Relaxed structures from a DFT study of a Si dangling bond (backed by three Si) near the interface of HfO2/SiO2 on Si(001)

They can include metastable forms and reference structures, such as a clean host or a free molecule. Learned potentials proposed many of the starting structures, and made any amorphous part.

A reaction's end (H5Hf33O131Si122, net moment 1 μB), relaxed in HSE06:
291
Lattice="10.8885 0 0 0 10.8885 0 1.0762 -0.3654 37.9438" pbc="T T T"
O 2.837 2.727 0.15
O 8.339 8.079 0.198
Si 4.032 3.831 0.3
Si 9.467 9.246 0.274
Si 1.601 1.704 0.436
Si 2.05 7.089 0.391
Si 4.136 9.411 0.447
Si 7.202 6.963 0.512
Si 7.508 1.78 0.602
Si 9.157 3.546 0.626
Si 0.253 8.137 1.548
Si 2.833 0.044 1.641
Si 8.477 -0.014 1.714
Si 5.661 2.758 1.664
Si 3.034 5.456 1.718
Si 0.086 2.746 1.837
Si 8.29 5.349 1.8
Si 5.642 8.188 1.76
Si 4.266 1.372 2.995
Si 9.777 6.77 2.984
Si 1.526 9.521 3.009
Si 1.549 4.145 3.055
Si 4.341 6.795 3.134
Si 7.041 9.556 3.062
Si 9.771 1.28 3.177
Si 6.908 4.086 3.159
Si 5.63 0.016 4.386
Si 2.917 2.734 4.375
Si 8.341 2.692 4.42
Si 0.207 5.474 4.43
Si 8.407 8.144 4.367
Si 2.908 8.179 4.385
Si 5.633 5.454 4.538
Si 0.246 10.828 4.488
Si 1.597 1.363 5.781
Si 6.981 1.355 5.776
Si 4.238 4.072 5.802
Si 9.724 4.074 5.76
Si 1.561 6.831 5.773
Si 7.054 6.821 5.8
Si 4.282 9.532 5.759
Si 9.732 9.484 5.79
Si 2.946 0.009 7.148
Si 8.357 -0.015 7.104
Si 0.204 2.718 7.121
Si 5.63 2.719 7.128
Si 2.9 5.463 7.13
Si 5.659 8.179 7.129
Si 8.389 5.433 7.152
Si 11.09 8.147 7.154
Si 9.71 1.35 8.465
Si 4.308 1.37 8.513
Si 1.551 4.105 8.481
Si 6.993 4.071 8.486
Si 4.288 6.8 8.481
Si 9.739 6.795 8.525
Si 1.566 9.518 8.486
Si 7.022 9.537 8.493
Si 11.051 -0.031 9.814
Si 8.341 2.696 9.839
Si 2.948 2.776 9.822
Si 5.643 5.436 9.846
Si 2.947 8.173 9.844
Si 5.689 0.015 9.856
Si 11.092 5.433 9.874
Si 8.363 8.166 9.863
Si 1.556 1.37 11.056
Si 9.677 4.075 11.181
Si 1.58 6.813 11.203
Si 6.982 6.807 11.205
Si 4.349 9.527 11.186
Si 9.701 9.528 11.25
Si 7.021 1.349 11.274
Si 4.311 4.097 11.256
Si 2.963 0.08 12.385
Si 11.055 2.646 12.414
Si 5.67 2.722 12.64
Si 2.962 5.51 12.588
Si 8.333 5.455 12.556
Si 5.676 8.173 12.616
Si 11.105 8.167 12.561
Si 8.325 -0.049 12.679
Si 1.524 4.034 13.686
Si 1.665 9.6 13.728
Si 4.273 1.306 13.914
Si 9.779 1.316 13.909
Si 9.725 6.81 13.912
Si 7.007 4.117 14.006
Si 4.251 6.913 14.034
Si 6.999 9.471 14.136
Si 2.617 2.514 15.045
Si 10.928 5.173 15.043
Si 0.556 0.181 15.142
Si 8.719 2.962 15.163
Si 3.278 8.77 15.199
Si 5.092 10.392 15.213
Si 5.852 5.761 15.296
Si 8.238 7.84 15.446
O 1.56 1.389 15.581
O 9.833 4.078 15.644
O 7.058 6.761 15.748
H 0.823 5.793 16.133
O 3.036 3.331 16.386
O 8.168 2.195 16.497
O 11.205 10.251 16.547
H 5.368 -0.07 16.615
O 5.122 5.4 16.707
O 2.497 8.661 16.671
O 8.908 8.096 16.935
Si 1.29 9.369 17.516
Si 2.579 3.391 17.933
O 6.468 3.543 17.893
Si 7.859 2.723 17.991
O 10.037 5.929 17.983
O 1.063 3.995 18.069
Si 5.309 4.645 18.11
Si 9.791 7.518 18.177
O 11.228 8.257 18.203
O 9.216 3.491 18.475
O 2.657 1.91 18.55
O 3.82 4.21 18.611
Si 10.495 4.508 18.63
O 1.964 10.269 18.68
O 7.468 1.509 18.958
O 5.935 5.566 19.288
Si 2.058 0.771 19.505
O 9.024 7.763 19.616
O 11.444 1.275 19.881
O 6.662 10.09 19.972
Si 7.529 0.559 20.246
O 10.704 4.742 20.205
O 9.12 0.266 20.452
Si 6.371 5.196 20.803
O 2.924 0.611 20.854
Si 10.386 1.042 21.051
O 7.812 4.547 21.094
Si 9.196 7.998 21.213
Hf 5.992 8.809 21.291
O 5.267 4.174 21.442
O 6.363 6.67 21.5
O 7.064 1.226 21.633
O 10.351 8.958 21.617
O 3.243 5.781 21.674
Hf 9.708 4.478 21.818
O 10.03 2.426 21.894
O 4.149 8.249 21.889
O 7.846 8.565 22.028
O 9.312 6.586 22.062
O 2.84 3.172 22.175
Si 3.878 4.39 22.199
O 1.554 7.725 22.154
O 11.044 0.295 22.332
Si 3.013 7.21 22.376
O 5.415 10.272 22.574
Hf 3.126 1.058 22.765
O 11.27 4.822 23.149
Hf 0.695 9.255 23.129
Hf 7.571 6.648 23.318
O 2.592 9.982 23.28
Hf 6.572 0.867 23.519
O 4.881 1.951 23.569
O 1.58 1.84 23.723
O 6.463 5.026 23.831
Hf 10.432 1.564 23.946
O 3.834 4.619 23.854
O 8.848 4.884 23.945
O 8.401 2.002 24.002
O 3.344 7.23 24.048
O 5.876 7.623 24.046
Hf 4.441 9.212 24.123
Hf 1.836 3.85 24.177
Hf 10.419 6.052 24.725
O 11.456 7.849 24.662
O 10.637 10.634 24.734
O 8.72 7.455 24.779
O 6.216 10.173 24.891
Hf 7.494 3.626 25.016
Hf 5.037 5.937 24.994
O 3.708 0.349 25.071
O 10.999 3.082 25.261
O 6.567 1.697 25.523
O 1.368 5.504 25.455
Hf 4.529 2.207 25.702
O 2.707 3.027 25.896
O 5.579 4.026 25.938
Hf 2.151 7.334 26.011
O 3.704 8.792 26.025
O 6.692 6.29 26.335
O 3.748 6.043 26.513
O 8.609 9.784 26.518
O 9.782 6.016 26.605
Hf 6.829 -0.223 26.747
Hf 8.3 7.596 26.777
Hf 10.528 10.448 26.788
O 1.456 0.792 26.864
O 7.98 3.772 26.912
O 1.278 9.139 26.874
Hf 3.019 10.489 26.91
O 9.927 1.474 27.047
Hf 0.934 2.729 27.162
O 4.686 0.923 27.348
O 6.505 8.847 27.559
Hf 6.506 4.937 27.899
O 9.972 7.948 28.022
O 1.935 6.917 28.068
O 7.255 1.159 28.179
O 10.38 3.933 28.207
O 2.235 3.803 28.327
Hf 8.868 2.515 28.379
O 4.903 3.707 28.48
Hf 3.376 5.486 28.497
O 8.024 6.188 28.55
Hf 9.956 5.877 28.745
O 5.214 6.421 28.849
O 2.772 9.732 28.874
O 10.619 10.343 28.869
Hf 0.83 8.527 28.975
Hf 5.59 1.899 29.202
O 0.914 1.888 29.367
O 7.293 3.48 29.411
Hf 5.774 8.357 29.386
O 5.401 10.51 29.65
O 3.723 1.529 29.899
O 11.063 6.952 30.115
Hf 2.348 2.989 30.211
O 9.26 1.881 30.266
O 2.885 5.126 30.383
O 7.38 8.237 30.378
Hf 3.604 10.392 30.52
Hf 10.886 0.5 30.584
O 9.547 4.649 30.787
O 4.422 8.506 30.892
O 0.905 9.373 30.882
O 5.853 2.498 31.25
Hf 7.926 3.25 31.397
O 1.938 0.863 31.604
O 1.069 3.697 31.69
Si 7.724 8.425 31.942
Si 10.59 4.506 32.001
O 3.519 3.407 32.062
O 7.071 4.929 32.086
Hf 11.171 7.878 32.14
O 9.182 7.862 32.195
O 9.883 0.111 32.284
O 2.416 7.229 32.264
O 7.473 9.966 32.331
Si 4.829 2.605 32.52
Hf 2.529 5.204 32.465
O 7.827 1.723 32.635
O 11.257 5.829 32.629
O 3.21 9.853 32.687
O 6.524 7.599 32.762
Si 8.416 0.263 32.939
O 4.239 1.13 32.881
Hf 4.086 7.977 32.936
Si 2.733 0.482 32.992
O 4.748 5.971 32.954
O 9.792 3.617 33.131
Si 6.395 5.95 33.099
O 5.421 3.302 33.866
O 11.191 8.726 33.935
O 1.906 0.779 34.309
O 2.479 5.253 34.432
O 7.222 5.834 34.503
O 8.262 0.079 34.559
Si 9.98 3.417 34.78
O 3.469 7.684 34.813
O 11.493 2.856 35.153
O 3.468 2.521 35.345
O 8.756 2.515 35.262
O 9.296 7.434 35.252
Si 5.097 2.775 35.393
O 9.655 4.893 35.38
Si 2.508 6.524 35.423
Si 10.772 8.148 35.369
O 6.183 1.551 35.527
Si 1.949 1.915 35.475
Si 8.486 6.058 35.502
Si 7.798 1.238 35.585
O 11.875 7.011 35.719
O 5.425 3.777 36.635
O 10.807 9.209 36.62
H 11.013 5.128 36.763
O 1.89 1.195 36.918
O 2.927 5.945 36.896
O 7.842 6.016 36.984
O 8.144 0.794 37.082
H 5.867 9.631 37.192
H 1.539 4.865 37.307
O 11.485 4.747 37.517
O 4.134 7.918 37.887

A reaction's end (H5Hf33O131Si122, net moment 1 μB), relaxed in HSE06:
291
Lattice="10.8885 0 0 0 10.8885 0 1.0762 -0.3654 37.9438" pbc="T T T"
O 2.903 2.687 0.112
O 8.34 8.099 0.22
Si 4.042 3.844 0.272
Si 9.474 9.261 0.262
Si 1.59 1.769 0.391
Si 2.003 7.044 0.384
Si 4.082 9.41 0.43
Si 7.199 6.977 0.486
Si 7.428 1.744 0.568
Si 8.994 3.564 0.665
H 0.258 4.275 0.954
Si 2.789 0.07 1.621
Si 0.245 8.144 1.552
Si 8.499 0.026 1.702
Si 5.644 2.769 1.679
Si 3.042 5.452 1.72
Si 5.639 8.22 1.73
Si 0.181 2.939 1.797
Si 8.255 5.408 1.865
Si 4.255 1.364 2.997
Si 9.803 6.784 3.009
Si 1.517 9.539 3.006
Si 7.062 9.571 3.044
Si 9.79 1.371 3.143
Si 4.354 6.816 3.113
Si 6.888 4.096 3.192
Si 1.66 4.15 3.158
Si 5.645 0.02 4.376
Si 2.977 2.722 4.449
Si 8.352 2.724 4.437
Si 0.242 5.485 4.45
Si 2.918 8.198 4.377
Si 8.424 8.166 4.373
Si 0.249 -0.007 4.466
Si 5.63 5.484 4.55
Si 1.608 1.368 5.805
Si 6.993 1.365 5.774
Si 4.275 4.093 5.844
Si 9.747 4.096 5.775
Si 7.069 6.84 5.805
Si 1.58 6.858 5.785
Si 4.296 9.542 5.758
Si 9.744 9.524 5.782
Si 8.368 0.004 7.111
Si 0.218 2.732 7.137
Si 5.667 2.735 7.149
Si 2.912 5.482 7.146
Si 5.67 8.193 7.135
Si 2.962 0.013 7.16
Si 8.406 5.455 7.161
Si 0.216 8.181 7.153
Si 4.325 1.385 8.517
Si 9.722 1.364 8.476
Si 1.565 4.121 8.493
Si 7.022 4.088 8.505
Si 4.304 6.815 8.494
Si 9.756 6.822 8.526
Si 1.583 9.531 8.501
Si 7.034 9.552 8.499
Si 11.066 -0.017 9.824
Si 2.964 2.79 9.829
Si 5.701 0.03 9.863
Si 8.362 2.71 9.856
Si 5.659 5.449 9.856
Si 11.104 5.453 9.879
Si 2.961 8.184 9.858
Si 8.376 8.183 9.869
Si 1.571 1.386 11.065
Si 9.695 4.093 11.193
Si 1.594 6.825 11.213
Si 6.997 6.822 11.214
Si 4.364 9.542 11.195
Si 7.034 1.362 11.283
Si 4.325 4.109 11.265
Si 9.714 9.541 11.259
Si 2.976 0.093 12.393
Si 11.071 2.661 12.424
Si 5.683 2.733 12.649
Si 2.975 5.521 12.597
Si 8.346 5.468 12.565
Si 5.69 8.186 12.624
Si 11.117 8.178 12.569
Si 8.337 -0.037 12.687
Si 1.539 4.046 13.698
Si 1.678 9.611 13.732
Si 4.286 1.317 13.923
Si 9.792 1.328 13.915
Si 9.738 6.821 13.922
Si 7.019 4.128 14.014
Si 4.264 6.924 14.04
Si 7.012 9.482 14.145
Si 0.566 0.188 15.147
Si 2.628 2.522 15.056
Si 10.94 5.183 15.054
Si 8.729 2.971 15.172
Si 3.288 8.78 15.206
Si 5.103 10.402 15.222
Si 5.861 5.77 15.304
Si 8.248 7.85 15.455
O 1.571 1.396 15.584
O 9.845 4.087 15.648
O 7.067 6.771 15.751
H 0.835 5.804 16.144
O 3.043 3.336 16.396
O 8.174 2.199 16.5
O 11.213 10.254 16.547
H 5.379 -0.059 16.623
O 5.128 5.406 16.711
O 2.502 8.665 16.672
O 8.918 8.104 16.94
Si 1.296 9.373 17.521
Si 2.581 3.396 17.945
O 6.467 3.542 17.887
Si 7.86 2.725 17.997
O 10.043 5.932 17.983
O 1.064 3.999 18.071
Si 5.314 4.648 18.115
Si 9.797 7.521 18.184
O 11.235 8.26 18.205
O 9.216 3.496 18.474
O 2.661 1.915 18.559
O 3.823 4.219 18.616
Si 10.497 4.511 18.637
O 1.973 10.275 18.679
O 7.467 1.51 18.96
O 5.945 5.566 19.288
Si 2.063 0.773 19.514
O 9.026 7.764 19.617
O 11.446 1.272 19.884
O 6.661 10.087 19.971
Si 7.53 0.556 20.248
O 10.705 4.745 20.209
O 9.122 0.265 20.444
Si 6.375 5.195 20.807
O 2.929 0.607 20.859
Si 10.386 1.039 21.053
O 7.814 4.54 21.091
Si 9.195 7.997 21.217
Hf 5.991 8.809 21.296
O 5.267 4.174 21.437
O 6.368 6.67 21.499
O 7.067 1.218 21.636
O 10.354 8.955 21.613
O 3.241 5.777 21.671
Hf 9.707 4.474 21.825
O 10.03 2.423 21.892
O 4.147 8.244 21.877
O 7.847 8.567 22.031
O 9.309 6.583 22.061
O 2.843 3.166 22.175
Si 3.878 4.387 22.198
O 1.553 7.721 22.151
O 11.039 0.29 22.333
Si 3.012 7.206 22.372
O 5.41 10.271 22.577
Hf 3.131 1.052 22.775
O 11.271 4.817 23.148
Hf 0.694 9.249 23.13
Hf 7.572 6.647 23.322
O 2.591 9.975 23.279
Hf 6.574 0.861 23.526
O 4.885 1.949 23.574
O 1.579 1.833 23.72
O 6.464 5.023 23.825
Hf 10.431 1.557 23.949
O 3.833 4.618 23.851
O 8.848 4.879 23.942
O 8.401 1.998 24.001
O 3.344 7.228 24.044
O 5.875 7.622 24.043
Hf 4.439 9.209 24.127
Hf 1.837 3.843 24.178
Hf 10.418 6.045 24.729
O 11.457 7.841 24.66
O 10.633 10.626 24.733
O 8.722 7.451 24.779
O 6.215 10.168 24.894
Hf 7.493 3.621 25.015
Hf 5.037 5.932 24.991
O 3.707 0.343 25.067
O 10.999 3.076 25.258
O 6.569 1.689 25.527
O 1.369 5.497 25.455
Hf 4.532 2.199 25.709
O 2.708 3.018 25.891
O 5.579 4.019 25.929
Hf 2.15 7.327 26.012
O 3.703 8.786 26.026
O 6.693 6.277 26.326
O 3.748 6.037 26.509
O 8.604 9.778 26.521
O 9.78 6.006 26.604
Hf 6.821 -0.235 26.756
Hf 8.297 7.589 26.78
Hf 10.523 10.44 26.789
O 1.452 0.783 26.853
O 7.981 3.762 26.91
O 1.274 9.13 26.872
Hf 3.014 10.48 26.912
O 9.926 1.467 27.046
Hf 0.931 2.719 27.16
O 4.688 0.906 27.347
O 6.501 8.829 27.556
Hf 6.507 4.924 27.895
O 9.968 7.94 28.021
O 1.938 6.91 28.069
O 7.257 1.15 28.182
O 10.383 3.921 28.2
O 2.237 3.793 28.32
Hf 8.869 2.507 28.387
O 4.905 3.684 28.463
Hf 3.372 5.477 28.495
O 8.017 6.184 28.542
Hf 9.948 5.862 28.748
O 5.214 6.399 28.843
O 2.76 9.729 28.874
O 10.617 10.336 28.868
Hf 0.823 8.518 28.976
Hf 5.594 1.895 29.202
O 0.92 1.869 29.357
O 7.296 3.475 29.413
Hf 5.769 8.335 29.384
O 5.406 10.484 29.643
O 3.73 1.513 29.899
O 11.057 6.939 30.11
Hf 2.352 2.973 30.201
O 9.265 1.875 30.271
O 2.896 5.108 30.38
O 7.381 8.218 30.368
Hf 3.614 10.371 30.516
Hf 10.888 0.488 30.586
O 9.533 4.654 30.745
O 4.404 8.476 30.88
O 0.884 9.356 30.886
O 5.844 2.515 31.238
Hf 7.929 3.244 31.413
O 1.94 0.847 31.61
O 1.054 3.687 31.648
Si 7.704 8.402 31.936
Si 10.568 4.481 31.965
O 3.493 3.384 32.069
O 7.076 4.924 32.114
Hf 11.147 7.853 32.134
O 9.158 7.834 32.206
O 9.866 0.091 32.271
O 2.384 7.209 32.252
O 7.455 9.943 32.323
Si 4.822 2.603 32.508
Hf 2.496 5.182 32.46
O 7.788 1.693 32.621
O 11.231 5.799 32.61
O 6.486 7.589 32.737
O 3.226 9.837 32.675
Si 8.399 0.242 32.919
O 4.255 1.118 32.87
O 4.714 5.95 32.945
Hf 4.047 7.949 32.943
Si 2.752 0.464 32.988
O 9.753 3.554 33.049
Si 6.36 5.945 33.1
O 5.425 3.317 33.843
O 11.184 8.696 33.934
O 1.964 0.722 34.334
O 2.433 5.229 34.425
O 8.256 0.066 34.543
O 7.129 5.891 34.536
Si 9.988 3.431 34.739
O 3.4 7.646 34.812
O 11.542 2.855 34.913
O 9.598 4.956 35.122
O 8.78 2.505 35.248
O 3.48 2.538 35.316
O 9.236 7.49 35.266
Si 1.952 1.946 35.408
Si 5.103 2.795 35.367
Si 8.466 6.076 35.448
Si 2.438 6.482 35.437
Si 10.742 8.136 35.367
Si 7.797 1.245 35.542
O 6.187 1.572 35.501
O 11.805 6.973 35.745
O 5.439 3.796 36.615
O 10.808 9.214 36.613
O 1.845 1.303 36.895
O 2.854 5.916 36.908
O 8.101 0.769 37.049
H 11.076 4.447 37.048
O 7.911 5.963 36.975
O 10.549 3.645 37.091
H 5.791 9.616 37.157
O 4.096 7.887 37.918
